Relaxed crystal structures

NpB12 (Fm-3m), relaxed in r2SCAN:
{"group": "Fm-3m", "cell": {"a": 7.483}, "sites": [["Np", "4a", 0, 0, 0], ["B", "48i", 0.5, 0.1692, 0.1692]]}

UB12 (Fm-3m), relaxed in r2SCAN:
{"group": "Fm-3m", "cell": {"a": 7.44}, "sites": [["U", "4a", 0, 0, 0], ["B", "48i", 0.5, 0.1697, 0.1697]]}

PaB12 (Fm-3m), relaxed in r2SCAN:
{"group": "Fm-3m", "cell": {"a": 7.496}, "sites": [["Pa", "4a", 0, 0, 0], ["B", "48i", 0.5, 0.1695, 0.1695]]}

PuB12 (Fm-3m), relaxed in r2SCAN:
{"group": "Fm-3m", "cell": {"a": 7.472}, "sites": [["Pu", "4a", 0, 0, 0], ["B", "48i", 0.5, 0.1691, 0.1691]]}

ZrB12 (Fm-3m), relaxed in r2SCAN:
{"group": "Fm-3m", "cell": {"a": 7.393}, "sites": [["Zr", "4a", 0, 0, 0], ["B", "48i", 0.5, 0.1696, 0.1696]]}

LuB12 (Fm-3m), relaxed in r2SCAN:
{"group": "Fm-3m", "cell": {"a": 7.443}, "sites": [["Lu", "4a", 0, 0, 0], ["B", "48i", 0.5, 0.1692, 0.1692]]}

CeB12 (Fm-3m), relaxed in r2SCAN:
{"group": "Fm-3m", "cell": {"a": 7.536}, "sites": [["Ce", "4a", 0, 0, 0], ["B", "48i", 0.5, 0.1688, 0.1688]]}

CmB12 (Fm-3m), relaxed in r2SCAN:
{"group": "Fm-3m", "cell": {"a": 7.512}, "sites": [["Cm", "4a", 0, 0, 0], ["B", "48i", 0.5, 0.1688, 0.1688]]}

PaB12 (Fm-3m), relaxed in PBE:
{"group": "Fm-3m", "cell": {"a": 7.5}, "sites": [["Pa", "4a", 0, 0, 0], ["B", "48i", 0.5, 0.1694, 0.1694]]}

YB12 (Fm-3m), relaxed in r2SCAN:
{"group": "Fm-3m", "cell": {"a": 7.49}, "sites": [["Y", "4a", 0, 0, 0], ["B", "48i", 0.5, 0.1689, 0.1689]]}

ScB12 (Fm-3m), relaxed in r2SCAN:
{"group": "Fm-3m", "cell": {"a": 7.4}, "sites": [["Sc", "4a", 0, 0, 0], ["B", "48i", 0.5, 0.1693, 0.1693]]}
